Relaxed structures: amorphous Ge26Sb13As5Se56

A learned potential made each cell by melting and quenching, and DFT then relaxed it at 0 K.

A cell of the glass, with its volume free (5 As, 26 Ge, 13 Sb and 56 Se atoms), relaxed in r2SCAN+rVV10:
100
Lattice="14.338 0 0 0 14.338 0 0 0 14.338" pbc="T T T"
Se 1.781 6.59 0.237
Se 5.362 12.292 0.244
Se 3.748 1.644 0.291
Ge 3.428 13.643 0.525
Se 8.575 5.195 0.591
Ge 0.85 11.181 0.577
Sb 13.814 13.476 0.616
Sb 11.556 3.657 0.855
Ge 10.109 10.293 0.871
Ge 0.333 4.91 1.095
Se 12.645 5.964 1.548
Ge 2.497 9.289 1.575
As 9.584 6.963 1.827
Se 7.877 10.487 1.754
Se 7.17 2.105 1.869
Ge 7.406 8.157 1.891
Se 9.676 13.642 2.305
Ge 4.798 2.259 2.375
Sb 4.231 4.898 2.407
Se 0.707 0.31 2.55
Se 11.662 10.51 2.673
As 2.53 13.068 2.75
Se 1.363 4.245 3.184
Se 4.211 10.156 3.239
Se 12.163 2.122 3.287
Ge 7.846 0.39 3.366
Se 0.78 9.018 3.383
Ge 4.23 0.22 3.778
Se 6.164 13.136 3.815
Sb 5.723 7.423 3.908
Sb 9.822 3.291 4.004
Se 7.485 5.386 4.246
Sb 10.059 11.868 4.199
Ge 13.674 3.673 4.407
Ge 2.572 9.474 4.825
Se 12.457 5.608 5.12
Se 9.888 8.208 5.127
Se 8.651 1.411 5.347
Se 12.064 13.115 5.321
Ge 9 6.138 5.92
Sb 1.401 13.186 5.942
Se 2.891 7.357 5.951
Se 3.565 0.401 6.054
Se 6.409 8.88 6.089
Se 13.099 9.858 6.193
Se 0.012 2.297 6.256
As 10.769 4.378 6.277
Sb 2.333 3.419 6.668
Se 2.424 10.889 6.708
Ge 10.985 9.117 7.033
Ge 4.814 7.704 7.381
Ge 11.511 12.628 7.595
Se 5.568 5.475 7.9
Sb 14.08 8.157 7.902
Se 9.818 10.994 7.961
Ge 7.835 6.239 8.061
Se 10.65 0.36 8.302
Se 1.524 5.292 8.403
Se 0.872 13.683 8.44
Se 6.929 1.992 8.561
Se 11.627 7.445 8.574
Se 2.896 2.02 8.802
Se 5.374 12.305 8.771
Ge 13.549 12.017 8.921
Se 8.033 8.368 9.026
Se 4.029 8.718 9.398
Se 9.079 4.933 9.582
Ge 6.356 14.274 9.702
Se 0.118 9.962 9.753
Ge 1.436 3.516 9.933
Se 13.571 2.642 10.239
Sb 5.651 3.174 10.407
Sb 3.52 12.295 10.499
Ge 10.66 0.219 10.749
Ge 9.187 7.08 10.881
Ge 5.587 8.548 11.238
Se 12.977 12.775 11.157
Se 8.254 13.653 11.182
Se 4.766 0.698 11.349
Se 13.926 6.334 11.531
Se 6.707 6.498 11.749
Se 7.06 10.35 11.67
Ge 9.805 2.507 11.754
Sb 12.094 10.452 12.014
Se 2.403 3.936 12.076
Ge 13.26 4.113 12.088
As 1.919 6.322 12.182
Se 7.478 3.159 12.444
Se 10.956 4.609 12.476
Ge 4.941 11.192 12.472
Se 4.082 8.971 13.062
Se 1.673 13.124 13.287
Sb 7.36 0.698 13.388
Se 14.007 9.603 13.565
Se 10.65 11.965 13.631
Se 9.948 1.209 13.876
As 14.004 2.951 14.118
Se 10.241 8.198 14.165
Se 4.934 5.038 14.288
Ge 6.718 6.608 14.254

A cell of the glass, with its volume free (5 As, 26 Ge, 13 Sb and 56 Se atoms), relaxed in r2SCAN+rVV10:
100
Lattice="14.2865 0 0 0 14.2865 0 0 0 14.2865" pbc="T T T"
Sb 2.842 11.669 0.171
As 12.253 7.041 0.294
Ge 7.756 10.961 0.422
Se 1.062 0.266 0.486
Sb 0.815 3.53 0.648
Se 4.002 9.383 0.639
Se 1.139 6.175 0.724
Se 11.223 1.585 0.762
Se 5.137 0.584 0.979
Ge 12.38 3.699 0.965
Ge 7.426 0.277 1.449
Se 13.833 9.333 1.478
Sb 5.643 5.705 1.608
Se 8.306 2.534 1.693
Se 9.474 9.869 1.676
Ge 5.638 10.606 1.835
Se 12.19 12.599 2.288
Ge 11.477 6.758 2.631
Ge 1.299 0.364 2.869
As 6.4 3.452 2.887
Se 9.059 6.577 2.995
Sb 11.446 0.634 3.2
Se 12.228 4.579 3.21
Se 6.245 8.719 3.243
Ge 4.998 1.263 3.345
Ge 5.043 12.62 3.33
Se 3.702 5.601 3.375
Se 7.569 13.23 3.502
Se 13.775 1.747 3.619
Se 2.788 2.135 3.591
As 12.681 8.671 3.724
Se 1.691 12.596 3.894
Ge 13.65 11.474 4.063
Sb 0.337 7.065 4.263
Ge 4.166 7.76 4.254
Se 2.147 8.976 4.673
Ge 7.461 3.942 5.094
As 9.338 5.602 5.149
Ge 6.65 0.487 5.379
Se 8.687 1.942 5.359
Se 5.166 11.6 5.524
Ge 6.499 9.643 5.64
Se 8.853 9.691 5.556
Se 12.296 12.843 5.668
Se 13.711 4.294 6.208
Se 5.407 7.577 6.312
Sb 14.234 1.697 6.646
Ge 9.018 7.602 6.748
Se 5.76 3.826 6.765
Se 11.654 1.435 7.223
Se 14.012 9.845 7.187
Se 11.365 7.546 7.309
Sb 2.161 10.759 7.261
Sb 11.154 3.971 7.631
Ge 13.29 12.062 7.634
Se 1.517 6.552 8.067
Se 1.095 13.196 8.088
Se 8.279 13.785 8.2
Se 6.128 10.144 8.309
Ge 0.216 4.595 8.445
Ge 7.184 4.812 8.537
Se 1.355 2.576 8.776
Se 4.471 13.12 8.939
Sb 7.728 8.178 9.137
Se 9.382 10.172 9.255
Se 9.05 3.265 9.422
Se 11.936 12.266 9.503
Se 2.813 9.73 9.616
Sb 5.184 1.65 9.697
Sb 11.478 8.737 9.7
Se 12.541 4.546 9.778
Sb 6.841 12.228 9.769
Ge 12.559 0.386 9.949
Ge 8.853 0.938 10.039
Ge 1.71 7.693 10.13
Se 5.449 4.353 10.339
Se 9.938 6.892 10.836
As 0.99 12.266 10.796
Ge 3.291 13.268 11.056
Se 10.599 0.493 11.524
Se 6.935 0.854 11.47
Se 3.337 1.331 11.488
Se 14.014 7.469 11.454
Se 3.213 6.761 11.706
Se 0.049 14.206 11.818
Se 0.741 3.676 12.337
Se 7.663 10.151 12.452
Sb 6.851 4.257 12.617
Se 4.626 12.069 12.585
Ge 1.184 5.98 12.681
Ge 8.823 8.033 12.664
Se 11.529 10.402 12.678
Se 1.206 10.51 12.78
Se 6.784 6.854 12.972
Se 11.102 4.997 13.738
Se 4.602 4.262 13.973
Ge 13.423 11.037 14.097
Se 8.538 13.216 14.147
Ge 10.59 8.784 14.169
Ge 13.048 13.565 14.172

A cell of the glass, with its volume free (5 As, 26 Ge, 13 Sb and 56 Se atoms), relaxed in r2SCAN+rVV10:
100
Lattice="14.2464 0 0 0 14.2464 0 0 0 14.2464" pbc="T T T"
Se 4.874 9.433 0.034
Se 5.892 5.963 0.071
As 14.184 13.023 0.246
Se 3.927 13.129 0.315
Se 4.577 2.786 0.568
Se 11.741 10.6 0.63
As 11.759 13.003 0.794
Se 12.871 4.135 1.048
Ge 6.804 3.84 1.138
As 0.902 0.789 1.179
Se 2.728 6.645 1.484
Ge 13.797 9.875 1.628
Ge 4.919 0.757 1.673
Sb 4.293 11.008 2.014
Se 7.167 0.494 2.24
Ge 5.061 7.188 2.322
Se 9.705 7.14 2.395
Ge 9.94 4.625 2.724
Se 13.483 7.666 2.705
Se 6.738 11.01 2.839
Se 11.706 13.728 3.129
Ge 13.669 0.916 3.195
Ge 13.453 3.396 3.219
Se 0.509 11.338 3.172
Se 3.276 0.329 3.328
Se 5.133 4.984 3.526
Se 1.46 4.052 3.651
Ge 6.679 13.13 3.972
Se 10.738 10.392 4.075
As 1.066 7.937 4.337
Sb 11.181 7.861 4.313
Se 11.887 4.711 4.383
Se 8.669 4.143 4.873
Ge 6.84 5.567 5.043
Se 7.283 7.963 5.055
Sb 12.879 11.574 5.077
Se 0.379 0.225 5.25
Ge 4.64 13.919 5.152
Se 8.526 13.211 5.456
Sb 0.687 5.54 5.627
Se 5.613 1.834 5.842
Se 3.47 10.562 5.826
Se 11.122 1.246 6.187
Ge 13.429 2.289 6.232
Se 14.068 9.022 6.176
Se 3.179 5.895 6.317
Ge 5.843 10.746 6.599
Sb 3.117 2.082 7.055
Ge 3.287 13.485 7.284
Sb 7.446 0.409 7.402
Se 6.322 5.343 7.416
Ge 7.131 7.579 7.392
Sb 9.985 3.04 7.681
Sb 2.049 9.448 7.689
Se 11.985 4.69 7.922
Se 9.474 7.383 7.944
Se 11.836 10.911 7.907
Sb 9.319 10.727 8.015
Se 5.607 12.886 8.223
Se 0.103 1.602 8.412
Se 5.855 9.158 8.592
Sb 11.79 13.678 8.823
Sb 3.384 5.677 8.896
Se 0.817 11.291 9.025
Se 0.773 5.907 9.198
Se 9.185 13.119 9.168
Se 3.786 3.12 9.287
Ge 2.649 12.763 9.779
Sb 13.07 3.358 9.905
Se 10.803 1.876 9.956
Ge 9.409 7.525 10.327
Se 9.512 9.97 10.63
Se 7.216 3.551 10.711
Se 13.152 8.661 10.812
Ge 7.384 1.107 10.853
Se 7.191 6.887 10.987
Se 1.311 0.205 11.131
Se 12.187 12.45 11.177
Ge 0.641 7.122 11.261
Se 4.81 0.76 11.424
Se 3.774 11.204 11.375
As 11.126 6.201 11.53
Se 2.941 7.715 11.708
Sb 7.056 9.93 11.856
Ge 13.551 13.934 12.316
Ge 5.08 12.858 12.403
Se 12.38 1.725 12.745
Se 1.664 3.456 12.684
Se 7.328 12.314 12.86
Se 8.651 1.142 12.968
Ge 2.752 1.244 13.029
Ge 7.787 3.332 12.999
Ge 12.244 7.886 13.05
Se 14.079 6.135 13.207
Se 9.686 5.2 13.346
Ge 7.88 6.778 13.278
Se 8.509 8.96 13.859
Ge 14.158 2.597 14.047
Ge 2.748 8.278 14.04
Se 1.001 9.883 13.976

A cell of the glass, with its volume free (5 As, 26 Ge, 13 Sb and 56 Se atoms), relaxed in r2SCAN+rVV10:
100
Lattice="14.3339 0 0 0 14.3339 0 0 0 14.3339" pbc="T T T"
Se 1.309 1.548 0.215
As 5.185 7.473 0.686
Se 8.788 13.126 0.883
Se 3.656 13.466 0.985
Se 11.735 7.705 1.053
Se 4.421 9.64 1.368
Ge 3.3 4.39 1.588
Sb 12.361 10.155 1.752
Se 13.672 13.015 1.836
Ge 10.657 0.221 2.05
Se 4.767 2.591 1.958
Se 8.295 5.898 1.972
Se 8.788 2.102 2.062
Se 12.121 4.16 2.165
Se 4.123 6.39 2.539
Se 8.408 9.819 2.459
Sb 13.419 6.456 2.579
Ge 9.834 4.168 2.669
Ge 13.238 0.985 2.766
Sb 1.632 1.328 2.932
Se 0.282 9.388 2.923
Ge 8.115 12.151 2.931
Se 1.376 3.947 2.951
Ge 5.941 9.67 3.404
Se 5.837 12.178 3.479
Ge 10.03 8.078 3.918
Se 11.31 10.303 4.252
Se 9.409 13.15 4.704
Se 6.369 1.278 4.924
Se 9.662 4.084 5.04
Se 12.446 6.926 5.05
Se 1.885 7.273 4.955
Ge 13.344 9.175 4.959
Sb 7.066 3.874 5.056
Se 1.06 12.381 5.082
Se 12.55 0.595 5.219
Ge 13.545 3.006 5.538
Se 1.558 1.895 5.942
Se 4.101 10.332 5.856
Se 4.048 4.53 6.108
Ge 7.825 14.179 6.147
Se 9.158 7.921 6.245
Ge 0.274 14.28 6.247
As 8.032 10.024 6.34
Ge 2.271 9.031 6.551
Sb 5.85 8.507 6.708
Sb 4.156 13.944 6.671
Sb 0.175 10.647 6.935
Sb 1.894 5.713 7.004
Se 6.37 12.723 7.312
Se 11.063 11.594 7.502
Se 7.335 3.843 7.628
Se 9.377 0.787 7.715
Se 12.566 3.292 7.822
Ge 5.009 3.51 8.021
Se 2.903 7.665 8.406
Se 2.977 12.15 8.427
Se 4.235 1.35 8.623
Se 13.987 14.25 8.594
Ge 8.064 10.034 8.831
Ge 9.959 13.161 8.924
Se 13.488 8.768 9.09
Ge 12.39 6.469 9.151
Sb 0.264 2.975 9.317
Se 5.974 9.021 9.298
Ge 11.585 10.154 9.361
Se 9.813 8.66 9.801
Ge 1.412 13.219 9.847
Se 0.479 5.664 9.994
Se 4.331 4.486 10.09
Se 8.302 12.012 10.198
Se 7.725 2.391 10.613
As 8.002 6.09 10.551
Se 11.375 14.003 10.644
Sb 9.83 4.072 10.803
Sb 4.943 13.197 10.87
Se 0.361 11.52 11.104
Ge 12.279 11.811 11.072
Ge 6.457 4.287 11.191
Se 2.564 0.256 11.484
Se 13.336 2.7 11.606
Se 11.739 6.43 11.631
Ge 13.637 5.048 12.008
Se 4.391 11.063 12.224
Se 8.137 7.284 12.602
Se 6.344 14.248 12.757
Sb 3.543 7.052 12.869
Se 11.715 11.411 13.304
Se 9.941 4.002 13.437
Se 6.043 4.185 13.543
As 2.669 4.607 13.511
Se 1.15 7.889 13.528
Ge 1.521 13.477 13.753
Ge 13.058 13.497 13.794
Ge 8.929 1.544 13.874
Ge 8.061 5.388 14.005
As 0.489 5.651 14.107
Se 11.456 1.103 14.162
Ge 3.953 1.396 14.194
Sb 5.684 12.124 14.259

A cell of the glass, with its volume free (5 As, 26 Ge, 13 Sb and 56 Se atoms), relaxed in r2SCAN+rVV10:
100
Lattice="14.21 0 0 0 14.21 0 0 0 14.21" pbc="T T T"
Se 0.585 6.659 0.006
Se 13.856 3.698 0.135
Ge 9.607 6.909 0.111
Sb 10.712 12.252 0.126
Se 10.417 2.281 0.236
Ge 9.027 0.204 0.75
Se 13.695 0.039 0.831
As 7.425 5.844 0.993
Ge 0.697 8.753 1.211
As 6.616 9.349 1.219
Se 3.109 0.816 1.322
Ge 9.051 9.041 1.488
Se 6.215 12.887 1.578
Se 11.223 5.94 1.723
Se 3.563 4.734 1.777
Sb 2.586 11.402 1.783
Se 6.432 2.261 2.008
Se 2.78 8.799 2.279
Se 10.071 11.063 2.333
Ge 1.007 1.164 2.367
Ge 14.019 3.311 2.455
Ge 4.171 2.538 2.555
Se 13.028 9.063 2.628
As 6.448 7.302 2.819
Ge 6.336 10.963 2.973
Ge 6.964 0.247 3.198
Sb 0.03 11.975 3.246
Se 9.321 0.282 3.273
Se 11.917 2.481 3.34
Se 0.348 5.267 3.74
Ge 10.018 5.995 3.715
Se 8.682 4.069 3.834
Se 8.57 7.991 3.847
Ge 2.681 4.933 4.012
Se 4.343 10.867 4.368
Se 0.993 14.195 4.401
Sb 6.34 4.841 4.48
Se 3.255 2.758 4.779
Se 7.86 11.29 4.788
Se 3.506 6.9 5.101
Sb 13.635 8.701 5.169
Se 5.772 0.291 5.252
Se 0.787 10.865 5.434
Ge 12.356 1.767 5.566
Se 11.483 6.053 5.635
Se 11.306 9.821 5.615
Ge 5.869 12.138 5.78
Se 12.186 13.596 5.966
Se 10.259 2.439 6.668
Se 0.038 2.623 6.737
Sb 9.614 13.922 6.786
Sb 10.195 7.903 6.937
Se 6.168 4.619 7.128
Ge 4.764 6.487 7.136
Se 6.145 8.434 7.248
Se 2.735 10.261 7.938
Se 8.269 11.508 8.301
As 5.975 12.194 8.286
Se 1.556 13.785 8.394
Se 3.389 2.71 8.548
As 13.486 4.078 8.516
Se 12.712 11.44 8.517
Ge 13.088 13.854 8.604
Se 7.564 1.155 8.732
Ge 4.982 9.962 8.656
Ge 11.092 3.277 8.81
Se 12.039 7.812 8.833
Se 3.13 6.525 8.866
Se 9.395 4.951 8.968
Ge 2.144 11.76 9.716
Sb 9.37 13.749 9.665
Ge 1.849 1.487 9.909
Ge 3.839 4.576 9.968
Ge 10.587 6.546 10.225
Se 14.184 2.837 10.473
Se 6.121 4.444 10.586
Sb 5.83 1.195 10.714
Se 10.841 1.832 10.679
Se 0.723 7.644 10.743
Sb 13.957 10.958 10.724
Se 8.807 7.912 10.968
Se 4.938 9.398 10.989
Sb 10.387 9.952 11.278
Se 6.171 12.861 11.382
Se 13.379 13.372 11.561
Sb 3.95 11.672 11.828
Se 11.903 5.407 11.87
Se 2.623 0.917 12.053
Se 2.763 4.648 12.111
Ge 9.241 3.185 12.322
Ge 13.293 7.303 12.4
Ge 2.514 7.298 12.47
Se 7.451 1.494 12.702
Se 8.795 11.083 12.954
Sb 5.372 4.42 13.147
Ge 1.075 13.385 13.147
Se 12.012 9.104 13.252
Ge 12.668 1.766 13.399
Se 5.994 6.867 13.511
Se 0.925 10.643 13.975

A cell of the glass, with its volume free (5 As, 26 Ge, 13 Sb and 56 Se atoms), relaxed in r2SCAN+rVV10:
100
Lattice="14.4034 0 0 0 14.4034 0 0 0 14.4034" pbc="T T T"
Se 12.783 8.27 0.076
As 13.793 10.484 0.217
Se 1.006 13.467 0.188
Ge 10.978 12.953 0.342
Sb 4.515 6.794 0.357
Se 3.597 2.333 0.578
Se 7.528 3.025 0.674
Se 9.176 11.396 0.675
Se 6.031 13.794 1.021
Se 13.995 3.012 1.282
Se 3.416 10.586 1.601
Ge 11.115 1.605 1.942
Ge 2.791 12.991 2.022
Ge 7.122 1.183 2.119
Se 12.281 13.737 2.073
Se 1.241 7.432 2.295
Ge 13.262 7.673 2.325
Se 9.466 7.849 2.282
Se 5.947 6.319 2.471
Se 12.406 5.501 2.942
Se 9.09 0.411 3.147
Se 2.416 4.043 3.339
Se 5.525 1.94 3.692
Ge 10.153 6.036 3.717
As 4.725 8.02 3.666
Sb 7.143 10.778 3.653
Se 8.667 4.235 3.82
Se 12.823 9.522 3.755
Se 1.451 11.717 3.838
Se 1.301 0.886 3.912
Se 12.053 2.301 4.126
Ge 10.517 9.003 4.079
Ge 1.433 6.012 4.208
Sb 4.644 13.991 4.527
Se 9.52 11.039 4.674
Ge 9.792 2.183 4.984
Se 6.357 8.802 5.227
Ge 1.848 2.777 5.258
Se 3.663 6.542 5.336
Se 6.789 12.748 5.312
Ge 0.716 13.436 5.256
Se 10.314 7.296 5.727
Se 12.826 12.985 5.703
Ge 13.821 5.876 5.785
Se 14.37 3.577 6.409
As 7.231 1.505 6.491
Sb 7.152 4.192 6.923
Ge 4.902 0.696 6.977
Se 3.499 2.675 6.985
Ge 2.362 10.762 6.954
Ge 2.999 8.191 7.058
Se 9.753 4.433 7.249
Se 10.014 13.488 7.293
Sb 12.241 0.459 7.449
Se 1.556 13.769 7.495
Se 1.027 6.847 7.714
Se 4.684 11.219 7.869
Ge 8.406 0.533 8.408
Ge 13.972 8.74 8.528
Se 10.455 8.892 8.655
Sb 8.61 11.157 8.705
Se 4.51 7.465 8.768
Sb 13.907 12.848 8.875
Ge 4.505 13.536 9.01
Ge 12.567 5.559 9.21
Se 1.541 10.237 9.306
Ge 9.322 3.787 9.488
Se 7.012 4.222 9.583
Se 6.989 13.404 9.657
Se 9.878 1.561 10.024
Se 3.737 4.406 10.04
Se 14.186 3.89 10.142
Sb 8.916 7.334 10.094
Se 7.037 9.54 10.126
Sb 4.127 9.677 10.066
Sb 1.549 5.683 10.614
Se 13.342 7.491 10.632
Sb 3.455 1.962 10.787
Se 10.62 5.179 10.922
Ge 11.517 9.734 10.917
Se 9.845 11.854 10.894
Se 0.718 14.009 10.947
Se 5.781 1.623 11.915
Ge 8.187 10.329 12.274
Se 9.837 8.346 12.357
As 0.456 10.218 12.378
Se 3.992 12.181 12.377
Ge 1.563 12.439 12.559
Se 2.318 8.759 12.743
Se 5.66 5.292 13.013
Ge 2.151 2.564 13.097
Se 12.307 11.72 13.14
Se 1.627 4.969 13.298
Sb 14.013 1.713 13.472
Sb 7.751 13.058 13.613
Se 9.791 0.304 13.654
Se 5.883 8.863 13.723
Ge 5.536 3.023 13.808
As 13.654 4.389 13.771
Ge 3.933 10.242 13.772
